Relaxed structures from a DFT study of Nb on W's site beside an adatom of H in free-standing monolayer 2H-WS2

They can include metastable forms and reference structures, such as a clean host or a free molecule. Learned potentials proposed many of the starting structures, and made any amorphous part.

A slab (HNbS72W35, charge -1, net moment 1 μB), relaxed in r2SCAN+rVV10:
109
Lattice="19.0199 0 0 -9.5099 16.4717 0 0 0 19" pbc="T T F"
S 3.173 1.831 7.378
S 6.345 1.829 7.377
S 9.514 1.829 7.383
S 12.683 1.827 7.392
S 15.85 1.821 7.406
S 0.004 1.878 7.351
S -1.591 4.581 7.388
S 1.588 4.591 7.375
S 4.758 4.579 7.377
S 7.928 4.576 7.381
S 11.098 4.574 7.387
S 14.266 4.57 7.393
S -3.171 7.322 7.386
S -0.002 7.325 7.381
S 3.17 7.326 7.379
S 6.342 7.323 7.383
S 9.511 7.322 7.387
S 12.68 7.32 7.389
S -4.754 10.062 7.386
S -1.585 10.065 7.383
S 1.584 10.067 7.383
S 4.752 10.065 7.384
S 7.924 10.068 7.391
S 11.092 10.068 7.393
S -6.337 12.802 7.387
S -3.167 12.806 7.381
S 0.001 12.809 7.383
S 3.168 12.809 7.389
S 6.334 12.807 7.399
S 9.502 12.815 7.405
S -7.881 15.535 7.351
S 7.874 15.526 7.389
S -4.739 15.55 7.375
S -1.579 15.552 7.379
S 1.584 15.554 7.385
S 4.75 15.553 7.399
Nb 0.014 0.007 8.911
W 4.758 2.746 8.937
W 7.926 2.745 8.942
W 11.095 2.744 8.95
W 1.592 2.764 8.936
W 0.001 5.497 8.944
W 3.172 5.498 8.94
W 6.341 5.491 8.942
W 9.51 5.49 8.947
W -1.585 8.238 8.947
W 1.584 8.237 8.944
W 4.752 8.235 8.945
W 7.925 8.235 8.949
W -3.168 10.979 8.947
W -0.001 10.979 8.946
W 3.166 10.977 8.949
W -7.916 13.726 8.95
W -4.747 13.723 8.943
W -1.583 13.723 8.944
W 1.581 13.723 8.949
W -6.319 16.467 8.936
W -3.162 16.469 8.94
W -0.001 16.469 8.945
W 14.264 2.742 8.959
W -1.58 2.752 8.951
W -3.17 5.497 8.952
W 12.68 5.49 8.951
W -4.753 8.236 8.95
W 11.095 8.235 8.951
W -6.334 10.976 8.951
W 6.331 10.972 8.953
W 9.507 10.98 8.958
W 4.744 13.719 8.961
W 7.901 13.716 8.98
W 3.158 16.467 8.953
W 6.32 16.455 8.981
S 3.174 1.831 10.493
S 6.34 1.83 10.502
S 9.507 1.829 10.507
S 12.673 1.828 10.517
S 15.853 1.84 10.522
S 0.012 1.866 10.521
S -1.582 4.584 10.51
S 1.591 4.586 10.504
S 4.756 4.575 10.502
S 7.923 4.574 10.506
S 11.093 4.575 10.511
S 14.265 4.578 10.515
S -3.168 7.325 10.514
S 0.001 7.323 10.508
S 3.169 7.321 10.506
S 6.338 7.317 10.507
S 9.509 7.318 10.511
S 12.681 7.32 10.513
S -4.75 10.065 10.513
S -1.584 10.066 10.51
S 1.581 10.063 10.509
S 4.746 10.057 10.514
S 7.921 10.06 10.516
S 11.098 10.064 10.514
S -6.331 12.808 10.509
S -3.167 12.81 10.508
S -0.004 12.808 10.509
S 3.156 12.802 10.517
S 6.317 12.79 10.53
S 9.521 12.808 10.521
S -7.887 15.548 10.52
S 4.726 15.546 10.531
S -4.742 15.555 10.504
S -1.584 15.554 10.507
S 1.573 15.552 10.514
S 7.819 15.494 10.621
H 6.939 14.986 11.649

A slab (HNbS72W35, charge -1, net moment 1 μB), relaxed in r2SCAN+rVV10:
109
Lattice="19.0199 0 0 -9.5099 16.4717 0 0 0 19" pbc="T T F"
S 9.5 1.83 7.639
S 12.672 1.833 7.629
S 15.851 1.866 7.615
S 7.918 4.577 7.65
S 11.089 4.581 7.638
S 14.264 4.59 7.636
S -3.166 7.327 7.648
S 12.68 7.327 7.646
S 0 12.806 7.649
S 1.568 15.548 7.634
S 4.713 15.53 7.61
S -1.591 15.551 7.647
S 0.006 1.837 7.686
S 3.159 1.824 7.683
S 6.33 1.828 7.656
S -1.578 4.581 7.66
S 1.587 4.576 7.671
S 4.749 4.574 7.663
S 0.005 7.324 7.659
S 3.171 7.324 7.664
S 6.337 7.324 7.662
S 9.505 7.326 7.654
S -4.753 10.069 7.655
S -1.582 10.067 7.653
S 1.589 10.065 7.66
S 4.762 10.071 7.673
S 7.922 10.072 7.677
S 11.095 10.07 7.665
S -6.346 12.811 7.682
S -3.172 12.809 7.657
S 3.18 12.804 7.663
S 6.367 12.814 7.705
S 9.5 12.824 7.719
S -7.916 15.539 7.704
S 7.91 15.523 7.737
S -4.755 15.551 7.668
W 15.777 0.032 9.123
W 4.755 2.745 9.228
W 7.923 2.744 9.209
W 11.089 2.747 9.195
W -1.589 2.755 9.227
W 1.587 2.759 9.249
W 14.26 2.757 9.189
W -3.174 5.499 9.209
W 0 5.501 9.226
W 3.171 5.498 9.228
W 6.339 5.49 9.22
W 9.508 5.49 9.208
W 12.678 5.492 9.202
W -4.752 8.236 9.212
W -1.583 8.239 9.217
W 1.585 8.24 9.225
W 4.754 8.236 9.228
W 7.924 8.232 9.226
W 11.098 8.231 9.216
W -6.33 10.972 9.229
W -3.165 10.978 9.218
W 0.002 10.981 9.218
W 3.167 10.979 9.229
W 9.516 10.965 9.243
W -4.745 13.72 9.231
W -1.582 13.723 9.214
W 1.582 13.726 9.21
W 4.756 13.728 9.228
W -6.319 16.466 9.247
W -3.162 16.468 9.219
W -0.004 16.469 9.203
W 3.15 16.468 9.187
Nb 0 0.003 9.325
W 6.338 10.976 9.251
W -7.911 13.709 9.271
W 7.927 13.704 9.322
S 12.675 1.832 10.748
S 15.838 1.821 10.75
S 3.179 1.835 10.8
S 6.348 1.829 10.78
S 9.513 1.83 10.764
S -0.004 1.906 10.846
S -1.597 4.591 10.78
S 1.588 4.598 10.796
S 4.758 4.577 10.787
S 7.929 4.572 10.774
S 11.095 4.571 10.763
S 14.26 4.574 10.764
S -3.171 7.322 10.776
S -0.003 7.329 10.787
S 3.169 7.325 10.79
S 6.34 7.315 10.787
S 9.514 7.311 10.778
S 12.684 7.313 10.772
S 7.927 10.048 10.803
S 11.11 10.044 10.791
S -4.743 10.056 10.783
S -1.582 10.066 10.781
S 1.58 10.068 10.788
S 4.744 10.058 10.798
S 9.543 12.748 10.834
S -6.311 12.788 10.807
S -3.156 12.805 10.784
S 0.003 12.813 10.777
S 3.162 12.817 10.782
S 6.308 12.791 10.831
S -4.724 15.55 10.795
S -1.575 15.554 10.775
S 1.581 15.56 10.765
S 4.741 15.573 10.753
S -7.835 15.53 10.855
S 8.211 15.338 11.2
H 7.022 15.949 11.39

A slab (HNbS72W35, charge -1, net moment 1 μB), relaxed in HSE06:
109
Lattice="18.9535 0 0 -9.4768 16.4142 0 0 0 19" pbc="T T F"
S 3.164 1.826 7.39
S 6.324 1.824 7.391
S 9.481 1.824 7.398
S 12.639 1.821 7.407
S 15.794 1.812 7.422
S 0.004 1.875 7.36
S -1.585 4.565 7.401
S 1.583 4.576 7.388
S 4.742 4.564 7.391
S 7.901 4.561 7.396
S 11.059 4.559 7.402
S 14.217 4.555 7.408
S -3.16 7.297 7.401
S -0.002 7.3 7.395
S 3.159 7.302 7.393
S 6.32 7.299 7.398
S 9.478 7.298 7.402
S 12.636 7.295 7.404
S -4.738 10.028 7.401
S -1.58 10.031 7.397
S 1.579 10.032 7.397
S 4.737 10.031 7.4
S 7.897 10.035 7.408
S 11.053 10.034 7.409
S -6.316 12.758 7.402
S -3.156 12.762 7.395
S 0.001 12.765 7.397
S 3.158 12.765 7.403
S 6.314 12.764 7.417
S 9.467 12.771 7.423
S -7.851 15.479 7.361
S -4.722 15.497 7.388
S -1.574 15.499 7.393
S 1.579 15.5 7.399
S 4.735 15.499 7.416
S 7.845 15.472 7.409
Nb 0.018 0.01 8.909
W 4.743 2.738 8.946
W 1.587 2.755 8.943
W 3.162 5.479 8.949
W -6.298 16.411 8.943
W -3.151 16.412 8.949
W -1.575 2.743 8.959
W 7.899 2.736 8.952
W 11.056 2.735 8.96
W 14.214 2.733 8.969
W -3.159 5.478 8.961
W 0.002 5.479 8.952
W 6.319 5.472 8.952
W 9.478 5.472 8.957
W 12.636 5.471 8.961
W -4.737 8.208 8.96
W -1.579 8.209 8.956
W 1.578 8.209 8.953
W 4.736 8.207 8.955
W 7.897 8.207 8.96
W 11.057 8.207 8.962
W -6.312 10.939 8.962
W -3.157 10.941 8.956
W -0.001 10.942 8.955
W 3.155 10.94 8.959
W 6.309 10.934 8.965
W 9.474 10.942 8.97
W -7.889 13.678 8.96
W -4.731 13.676 8.953
W -1.578 13.676 8.953
W 1.575 13.676 8.958
W 4.727 13.671 8.971
W 7.874 13.668 8.997
W -0.001 16.412 8.955
W 3.147 16.411 8.964
W 6.297 16.398 8.995
S 3.162 1.825 10.495
S 6.318 1.824 10.506
S 9.474 1.823 10.512
S 12.629 1.823 10.523
S 15.799 1.837 10.526
S 0.013 1.854 10.52
S -1.576 4.567 10.514
S 1.586 4.568 10.508
S 4.739 4.559 10.506
S 7.896 4.558 10.511
S 11.055 4.559 10.517
S 14.216 4.563 10.52
S -3.156 7.299 10.518
S 0.001 7.297 10.513
S 3.157 7.296 10.511
S 6.316 7.292 10.513
S 9.476 7.293 10.517
S 12.637 7.295 10.518
S -4.733 10.03 10.519
S -1.578 10.031 10.514
S 1.575 10.028 10.514
S 4.729 10.022 10.519
S 7.894 10.025 10.524
S 11.06 10.029 10.521
S 6.294 12.745 10.537
S -6.309 12.766 10.515
S -3.156 12.766 10.513
S -0.004 12.764 10.514
S 3.145 12.758 10.522
S 9.491 12.763 10.528
S -7.864 15.498 10.52
S -4.728 15.503 10.508
S -1.579 15.5 10.511
S 1.567 15.498 10.518
S 4.707 15.492 10.536
S 7.785 15.437 10.648
H 6.896 14.922 11.64

A slab (HNbS72W35, charge -2), relaxed in r2SCAN+rVV10:
109
Lattice="19.0199 0 0 -9.5099 16.4717 0 0 0 19" pbc="T T F"
S 9.51 7.308 7.347
S 7.899 10.049 7.32
S 11.121 10.048 7.32
S 3.163 1.823 7.396
S 6.335 1.821 7.384
S 9.51 1.82 7.379
S 12.685 1.821 7.385
S 15.857 1.823 7.396
S 0 1.865 7.381
S -1.585 4.584 7.383
S 1.586 4.584 7.383
S 4.749 4.571 7.375
S 7.921 4.565 7.365
S 11.1 4.565 7.365
S 14.271 4.57 7.375
S -3.164 7.325 7.373
S 0 7.327 7.379
S 3.165 7.326 7.373
S 6.329 7.312 7.356
S 12.691 7.312 7.356
S -4.752 10.073 7.375
S -1.583 10.071 7.384
S 1.584 10.071 7.384
S 4.753 10.073 7.376
S -6.361 12.821 7.417
S -3.18 12.811 7.397
S 0 12.81 7.391
S 3.18 12.811 7.398
S 6.361 12.821 7.418
S 9.51 12.851 7.403
S -7.901 15.515 7.415
S -4.753 15.546 7.398
S -1.585 15.548 7.389
S 1.586 15.548 7.39
S 4.753 15.546 7.399
S 7.901 15.516 7.415
W 9.511 10.958 8.817
W 4.753 2.747 8.945
W 7.925 2.742 8.937
W 11.096 2.742 8.937
W 14.267 2.747 8.946
W -3.171 5.501 8.939
W 0 5.502 8.944
W 3.172 5.501 8.939
W 6.34 5.491 8.928
W 9.51 5.485 8.918
W 12.681 5.49 8.928
W -4.754 8.236 8.928
W -1.585 8.24 8.942
W 1.585 8.24 8.942
W 4.755 8.236 8.929
W 7.922 8.232 8.902
W 11.099 8.232 8.901
W -3.17 10.975 8.948
W 3.17 10.975 8.949
W 6.356 10.964 8.932
W 12.664 10.963 8.931
W 0 16.466 8.948
Nb 0 0.013 8.985
W 3.188 -0.001 8.963
W 15.833 -0.001 8.964
W -1.586 2.765 8.955
W 1.587 2.765 8.955
W 0 10.979 8.95
W -4.757 13.724 8.968
W -1.585 13.721 8.954
W 1.585 13.721 8.955
W 4.758 13.725 8.969
W 7.96 13.712 9.032
W 11.06 13.712 9.031
W -3.166 16.465 8.953
W 3.166 16.465 8.954
S 3.174 1.843 10.514
S 6.343 1.834 10.505
S 9.51 1.833 10.502
S 12.677 1.834 10.506
S 15.847 1.843 10.514
S 0 1.895 10.548
S -1.591 4.598 10.509
S 1.591 4.598 10.509
S 4.76 4.584 10.499
S 7.928 4.58 10.489
S 11.092 4.58 10.489
S 14.26 4.584 10.499
S -3.177 7.328 10.5
S 0 7.328 10.506
S 3.177 7.328 10.5
S 6.351 7.327 10.484
S 9.51 7.324 10.463
S 12.67 7.327 10.484
S -4.769 10.057 10.496
S -1.586 10.062 10.512
S 1.586 10.062 10.512
S 4.77 10.057 10.497
S 7.974 10.079 10.457
S 11.047 10.079 10.457
S -6.328 12.777 10.533
S -3.168 12.801 10.517
S 0 12.806 10.516
S 3.168 12.801 10.518
S 6.328 12.777 10.534
S -4.741 15.556 10.527
S -1.581 15.553 10.514
S 1.581 15.553 10.515
S 4.742 15.556 10.528
S -7.879 15.565 10.568
S 7.88 15.565 10.568
S 9.51 12.992 10.783
H 9.508 14.113 11.68

A slab (HNbS72W35, charge -2), relaxed in r2SCAN+rVV10:
109
Lattice="19.0199 0 0 -9.5099 16.4717 0 0 0 19" pbc="T T F"
S 12.671 1.834 7.336
S 15.851 1.852 7.313
S 14.264 4.587 7.343
S 1.567 15.549 7.341
S 4.708 15.535 7.297
S 0.005 1.84 7.382
S 3.161 1.822 7.39
S 6.332 1.828 7.371
S 9.501 1.83 7.353
S -1.581 4.579 7.362
S 1.585 4.575 7.38
S 4.75 4.574 7.375
S 7.919 4.578 7.365
S 11.09 4.582 7.353
S -3.167 7.327 7.358
S 0.002 7.322 7.367
S 3.171 7.325 7.373
S 6.338 7.326 7.374
S 9.507 7.327 7.369
S 12.68 7.325 7.361
S -4.754 10.067 7.368
S -1.584 10.065 7.364
S 1.584 10.063 7.366
S 4.761 10.076 7.379
S 7.925 10.077 7.383
S 11.095 10.072 7.375
S -6.342 12.809 7.386
S -3.172 12.808 7.369
S -0.004 12.805 7.357
S 3.172 12.803 7.359
S 6.362 12.819 7.4
S 9.495 12.833 7.424
S -7.914 15.537 7.403
S 7.925 15.515 7.37
S -4.754 15.551 7.378
S -1.59 15.552 7.361
W 6.294 16.461 8.8
W 4.753 2.744 8.939
W 7.924 2.744 8.924
W 11.092 2.746 8.906
W 14.267 2.748 8.889
W 17.422 2.745 8.92
W -3.173 5.496 8.915
W -0.005 5.498 8.932
W 3.169 5.498 8.937
W 6.338 5.491 8.932
W 9.51 5.491 8.923
W 12.682 5.489 8.915
W -4.751 8.234 8.924
W -1.584 8.237 8.926
W 1.582 8.239 8.933
W 4.753 8.241 8.936
W 7.925 8.239 8.936
W 11.1 8.235 8.93
W -6.332 10.974 8.94
W -3.166 10.977 8.929
W -0.001 10.98 8.926
W 3.163 10.981 8.931
W 9.515 10.973 8.947
W -4.747 13.72 8.941
W -1.582 13.722 8.925
W 1.58 13.724 8.913
W 4.745 13.752 8.911
W -3.162 16.466 8.932
W -0.001 16.469 8.915
W 3.158 16.465 8.888
W 1.585 2.753 8.952
W 6.341 10.983 8.95
W -7.907 13.711 8.973
W 7.934 13.76 9.023
Nb 9.485 16.448 9.018
W -6.323 16.463 8.952
S 15.845 1.768 10.434
S 4.778 15.583 10.449
S 3.174 1.831 10.507
S 6.346 1.829 10.492
S 9.517 1.829 10.477
S 12.685 1.825 10.451
S -0.013 1.895 10.539
S -1.601 4.575 10.482
S 1.583 4.592 10.501
S 4.755 4.578 10.497
S 7.929 4.573 10.487
S 11.099 4.569 10.477
S 14.268 4.561 10.472
S -3.17 7.317 10.485
S -0.005 7.325 10.495
S 3.168 7.327 10.497
S 6.339 7.321 10.496
S 9.513 7.316 10.49
S 12.685 7.311 10.485
S -4.745 10.056 10.494
S -1.582 10.064 10.49
S 1.579 10.069 10.495
S 4.746 10.069 10.499
S 7.926 10.062 10.508
S 11.106 10.053 10.504
S -6.314 12.791 10.516
S -3.157 12.805 10.495
S 0.005 12.812 10.485
S 3.17 12.826 10.478
S 6.304 12.809 10.518
S 9.529 12.786 10.533
S -4.73 15.55 10.506
S -1.573 15.553 10.487
S 1.592 15.557 10.472
S -7.86 15.528 10.555
S 8.058 15.429 10.811
H 9.015 14.846 11.703

A slab (HNbS72W35, charge -2), relaxed in r2SCAN+rVV10:
109
Lattice="19.0199 0 0 -9.5099 16.4717 0 0 0 19" pbc="T T F"
S 0.008 1.872 7.343
S -7.884 15.542 7.342
S 3.175 1.832 7.377
S 6.346 1.829 7.378
S 9.515 1.827 7.388
S 12.683 1.821 7.396
S 15.85 1.815 7.406
S -1.591 4.577 7.386
S 1.588 4.591 7.374
S 4.758 4.579 7.378
S 7.928 4.576 7.384
S 11.099 4.573 7.39
S 14.269 4.565 7.398
S -3.171 7.323 7.387
S -0.002 7.324 7.384
S 3.169 7.327 7.383
S 6.341 7.324 7.387
S 9.511 7.323 7.389
S 12.68 7.319 7.392
S -4.753 10.062 7.386
S -1.585 10.065 7.386
S 1.585 10.068 7.389
S 4.754 10.068 7.388
S 7.92 10.071 7.394
S 11.089 10.073 7.396
S -6.341 12.803 7.385
S -3.167 12.806 7.383
S 0.003 12.809 7.389
S 3.171 12.811 7.398
S 6.337 12.82 7.408
S 9.497 12.818 7.405
S 4.762 15.549 7.409
S 7.858 15.518 7.358
S -4.739 15.55 7.373
S -1.578 15.551 7.382
S 1.587 15.554 7.39
W -1.568 2.744 8.944
W 4.759 2.746 8.937
W 7.926 2.744 8.945
W 1.591 2.762 8.932
W 0 5.495 8.944
W 3.171 5.497 8.942
W 6.34 5.491 8.944
W 9.51 5.49 8.949
W -1.586 8.237 8.949
W 1.583 8.237 8.948
W 4.751 8.236 8.949
W -3.168 10.978 8.949
W -7.917 13.74 8.943
W -4.75 13.722 8.942
W -1.585 13.723 8.947
W -6.322 16.467 8.931
W -3.163 16.468 8.941
Nb 9.495 16.462 8.889
W 11.097 2.742 8.953
W 14.262 2.734 8.961
W -3.168 5.497 8.953
W 12.682 5.489 8.954
W -4.753 8.236 8.952
W 7.924 8.237 8.951
W 11.095 8.237 8.953
W -6.332 10.978 8.951
W -0.003 10.979 8.951
W 3.169 10.977 8.957
W 6.329 10.979 8.955
W 9.5 10.982 8.96
W 1.582 13.726 8.957
W 4.745 13.72 8.977
W 7.896 13.749 8.996
W 6.346 16.434 8.997
W -0.001 16.466 8.95
W 3.164 16.462 8.956
S 0.012 1.844 10.516
S 3.171 1.829 10.489
S 6.339 1.83 10.504
S 9.507 1.829 10.51
S 12.675 1.823 10.522
S 15.86 1.837 10.522
S -1.58 4.574 10.507
S 1.588 4.58 10.505
S 4.755 4.573 10.504
S 7.923 4.573 10.508
S 11.095 4.574 10.514
S 14.269 4.573 10.515
S -3.168 7.325 10.517
S 0 7.319 10.51
S 3.168 7.32 10.51
S 6.338 7.318 10.509
S 9.509 7.32 10.513
S 12.681 7.321 10.514
S -4.75 10.065 10.516
S -1.586 10.065 10.513
S 1.581 10.062 10.514
S 4.75 10.058 10.522
S 7.917 10.063 10.52
S 11.096 10.069 10.513
S -6.338 12.815 10.506
S -3.171 12.81 10.509
S -0.005 12.808 10.514
S 3.153 12.8 10.527
S 9.522 12.815 10.52
S -7.905 15.558 10.515
S -4.748 15.554 10.504
S -1.586 15.553 10.51
S 1.576 15.554 10.523
S 6.317 12.808 10.553
S 4.743 15.536 10.555
S 7.771 15.467 10.672
H 6.764 14.893 11.658

A slab (HNbS72W35), relaxed in r2SCAN+rVV10:
109
Lattice="19.0199 0 0 -9.5099 16.4717 0 0 0 19" pbc="T T F"
S 3.179 1.83 7.938
S 6.344 1.83 7.936
S 9.507 1.83 7.936
S 12.668 1.832 7.937
S 0.022 1.887 7.908
S 15.815 1.85 7.924
S -1.588 4.593 7.932
S 1.594 4.591 7.935
S 4.758 4.578 7.936
S 7.925 4.576 7.936
S 11.091 4.578 7.937
S 14.257 4.584 7.936
S -3.17 7.324 7.936
S 0.002 7.325 7.936
S 3.172 7.326 7.934
S 6.34 7.321 7.936
S 9.509 7.321 7.936
S 12.678 7.323 7.936
S -4.75 10.063 7.935
S -1.582 10.066 7.936
S 1.585 10.066 7.936
S 4.752 10.062 7.935
S 7.925 10.063 7.937
S 11.097 10.063 7.936
S -6.329 12.8 7.936
S -3.163 12.808 7.936
S 0.002 12.809 7.936
S 3.167 12.808 7.937
S 6.331 12.796 7.937
S 9.514 12.803 7.939
S -7.878 15.529 7.912
S 7.886 15.508 7.908
S -4.739 15.553 7.936
S -1.579 15.554 7.936
S 1.582 15.555 7.938
S 4.738 15.551 7.934
W 9.51 0 9.5
W 12.672 0 9.501
H 17.395 0.938 9.5
W 4.761 2.746 9.499
W 7.925 2.747 9.499
W 11.088 2.747 9.5
W -1.586 2.781 9.5
W 1.604 2.764 9.499
W 14.243 2.758 9.501
W -3.174 5.497 9.5
W 0.002 5.497 9.499
W 3.176 5.501 9.499
W 6.341 5.492 9.499
W 9.508 5.492 9.499
W 12.675 5.496 9.5
W -4.755 8.236 9.499
W -1.583 8.238 9.499
W 1.588 8.238 9.499
W 4.755 8.236 9.499
W 7.925 8.234 9.499
W 11.094 8.235 9.499
W -6.333 10.973 9.499
W -3.165 10.978 9.499
W 0.002 10.98 9.5
W 3.17 10.978 9.5
W 6.334 10.971 9.5
W 9.512 10.976 9.499
W -7.912 13.713 9.499
W -4.746 13.721 9.499
W -1.58 13.724 9.5
W 1.584 13.724 9.501
W 4.75 13.721 9.501
W 7.918 13.7 9.5
Nb -9.478 16.453 9.5
W -6.322 16.467 9.499
W -3.16 16.47 9.499
W 6.308 16.455 9.501
S 3.18 1.83 11.059
S 6.344 1.83 11.062
S 9.506 1.831 11.064
S 12.668 1.833 11.065
S 0.023 1.887 11.092
S 15.815 1.85 11.077
S -1.588 4.593 11.067
S 1.595 4.591 11.063
S 4.758 4.578 11.061
S 7.924 4.577 11.062
S 11.09 4.578 11.063
S 14.257 4.585 11.064
S -3.17 7.325 11.063
S 0.002 7.325 11.063
S 3.172 7.325 11.064
S 6.341 7.32 11.062
S 9.509 7.321 11.062
S 12.678 7.324 11.063
S -4.75 10.063 11.063
S -1.582 10.065 11.063
S 1.585 10.065 11.063
S 4.752 10.061 11.065
S 7.925 10.062 11.062
S 11.097 10.063 11.062
S -6.329 12.8 11.062
S -3.164 12.808 11.063
S 0.002 12.809 11.064
S 3.167 12.807 11.064
S 6.332 12.795 11.064
S 9.515 12.803 11.06
S -7.878 15.529 11.087
S 7.887 15.508 11.092
S -4.739 15.553 11.062
S -1.58 15.554 11.064
S 1.581 15.555 11.064
S 4.738 15.551 11.069

A slab (HNbS72W35), relaxed in HSE06:
109
Lattice="18.9535 0 0 -9.4768 16.4142 0 0 0 19" pbc="T T F"
S 3.168 1.824 7.944
S 6.322 1.823 7.941
S 9.474 1.824 7.941
S 12.624 1.826 7.942
S 15.761 1.843 7.93
S 0.021 1.878 7.915
S -1.583 4.578 7.936
S 1.588 4.574 7.941
S 4.741 4.562 7.941
S 7.897 4.56 7.941
S 11.052 4.561 7.942
S 14.207 4.568 7.941
S -3.159 7.299 7.941
S 0.002 7.3 7.941
S 3.161 7.3 7.94
S 6.318 7.295 7.941
S 9.476 7.295 7.941
S 12.634 7.298 7.941
S -4.734 10.028 7.941
S -1.577 10.031 7.941
S 1.58 10.031 7.941
S 4.735 10.027 7.94
S 7.897 10.028 7.942
S 11.058 10.028 7.941
S -6.307 12.755 7.941
S -3.153 12.763 7.941
S 0.002 12.765 7.941
S 3.156 12.763 7.942
S 6.309 12.753 7.942
S 9.481 12.759 7.944
S -7.852 15.476 7.917
S -4.724 15.499 7.941
S -1.575 15.5 7.941
S 1.576 15.501 7.942
S 4.72 15.496 7.937
S 7.861 15.457 7.916
W 9.476 0 9.501
W 12.628 0 9.501
H 17.337 0.933 9.5
W 4.744 2.737 9.499
W 7.897 2.737 9.5
W 11.049 2.737 9.501
W 14.194 2.748 9.501
W -1.581 2.774 9.5
W 1.598 2.753 9.499
W -3.162 5.478 9.5
W 0.001 5.478 9.5
W 3.164 5.481 9.5
W 6.319 5.472 9.5
W 9.475 5.473 9.5
W 12.631 5.476 9.5
W -4.739 8.207 9.5
W -1.578 8.209 9.5
W 1.581 8.209 9.5
W 4.738 8.207 9.5
W 7.897 8.206 9.5
W 11.055 8.206 9.5
W -6.312 10.935 9.5
W -3.155 10.94 9.5
W 0.001 10.942 9.5
W 3.158 10.94 9.501
W 6.312 10.934 9.5
W 9.479 10.937 9.5
W -7.885 13.665 9.5
W -4.73 13.674 9.5
W -1.576 13.676 9.5
W 1.578 13.676 9.501
W 4.733 13.674 9.501
W 7.891 13.653 9.5
Nb -9.443 16.394 9.5
W -6.301 16.41 9.499
W -3.15 16.412 9.5
W 6.283 16.397 9.501
S 3.168 1.824 11.055
S 6.321 1.823 11.058
S 9.473 1.824 11.059
S 12.624 1.826 11.06
S 15.762 1.843 11.071
S 0.021 1.878 11.085
S -1.582 4.578 11.064
S 1.588 4.573 11.058
S 4.741 4.561 11.058
S 7.897 4.56 11.058
S 11.052 4.562 11.059
S 14.207 4.569 11.059
S -3.159 7.3 11.059
S 0.002 7.299 11.059
S 3.161 7.3 11.06
S 6.318 7.295 11.058
S 9.476 7.295 11.059
S 12.634 7.298 11.059
S -4.734 10.028 11.059
S -1.577 10.031 11.059
S 1.579 10.031 11.059
S 4.735 10.027 11.061
S 7.897 10.027 11.058
S 11.058 10.028 11.058
S -6.308 12.756 11.058
S -3.154 12.763 11.059
S 0.001 12.764 11.06
S 3.156 12.763 11.06
S 6.31 12.752 11.059
S 9.482 12.759 11.056
S -7.852 15.476 11.082
S -4.724 15.499 11.058
S -1.576 15.5 11.06
S 1.575 15.5 11.06
S 4.721 15.496 11.065
S 7.862 15.457 11.085

A slab (HNbS72W35), relaxed in HSE06:
109
Lattice="18.9535 0 0 -9.4768 16.4142 0 0 0 19" pbc="T T F"
S 3.171 1.818 7.325
S 6.331 1.819 7.316
S 9.488 1.819 7.316
S 12.644 1.819 7.323
S 15.8 1.828 7.327
S 0.016 1.865 7.305
S -1.571 4.565 7.321
S 1.596 4.567 7.317
S 4.751 4.555 7.316
S 7.909 4.554 7.315
S 11.066 4.553 7.317
S 14.223 4.557 7.32
S -3.148 7.293 7.314
S 0.012 7.293 7.314
S 3.171 7.293 7.314
S 6.33 7.288 7.316
S 9.488 7.288 7.317
S 12.647 7.289 7.316
S -4.724 10.023 7.314
S -1.567 10.026 7.313
S 1.59 10.026 7.313
S 4.747 10.02 7.316
S 7.908 10.022 7.322
S 11.069 10.02 7.319
S 6.319 12.744 7.319
S -6.299 12.752 7.32
S -3.143 12.759 7.314
S 0.012 12.76 7.313
S 3.167 12.759 7.318
S 9.494 12.75 7.326
S -7.843 15.477 7.305
S -4.713 15.494 7.317
S -1.564 15.495 7.314
S 1.585 15.496 7.316
S 4.73 15.496 7.319
S 7.878 15.479 7.355
Nb 0.061 0.022 8.889
W 15.751 0.013 8.886
W -1.574 2.747 8.883
W 4.754 2.732 8.875
W 7.909 2.73 8.874
W 11.064 2.732 8.877
W 14.221 2.738 8.882
W 1.598 2.752 8.881
W -3.151 5.476 8.877
W 0.014 5.476 8.876
W 3.175 5.474 8.874
W 6.33 5.465 8.874
W 9.487 5.465 8.875
W 12.644 5.467 8.876
W -4.726 8.202 8.874
W -1.567 8.204 8.873
W 1.591 8.204 8.873
W 4.749 8.199 8.874
W 7.908 8.197 8.877
W 11.068 8.197 8.875
W -6.299 10.929 8.876
W -3.144 10.936 8.872
W 0.012 10.937 8.872
W 3.167 10.933 8.874
W 6.32 10.925 8.881
W 9.493 10.928 8.882
W 7.897 13.615 8.886
W -7.874 13.659 8.883
W -4.717 13.669 8.875
W -1.565 13.671 8.873
W 1.586 13.672 8.875
W 4.743 13.668 8.879
W -6.284 16.403 8.88
W -3.138 16.407 8.874
W 0.009 16.408 8.874
W 3.155 16.406 8.881
S 3.178 1.822 10.433
S 6.333 1.818 10.432
S 9.485 1.818 10.434
S 12.637 1.821 10.438
S 15.798 1.841 10.443
S -1.571 4.573 10.436
S 1.599 4.574 10.436
S 4.752 4.556 10.432
S 7.908 4.553 10.432
S 11.065 4.555 10.434
S 14.222 4.564 10.436
S -3.147 7.296 10.434
S 0.012 7.297 10.433
S 3.17 7.294 10.433
S 6.328 7.286 10.433
S 9.488 7.286 10.434
S 12.648 7.29 10.433
S -4.721 10.022 10.433
S -1.566 10.026 10.431
S 1.588 10.025 10.432
S 4.74 10.015 10.436
S 7.907 10.015 10.437
S 11.075 10.016 10.436
S -6.291 12.748 10.435
S 6.307 12.735 10.445
S 9.504 12.742 10.442
S -3.141 12.757 10.433
S 0.01 12.758 10.432
S 3.161 12.755 10.434
S -4.705 15.492 10.435
S -1.565 15.494 10.433
S 1.578 15.493 10.436
S 4.716 15.489 10.445
S 7.877 15.478 10.363
S 0.02 1.882 10.462
S -7.826 15.471 10.461
H 7.687 15.37 11.695
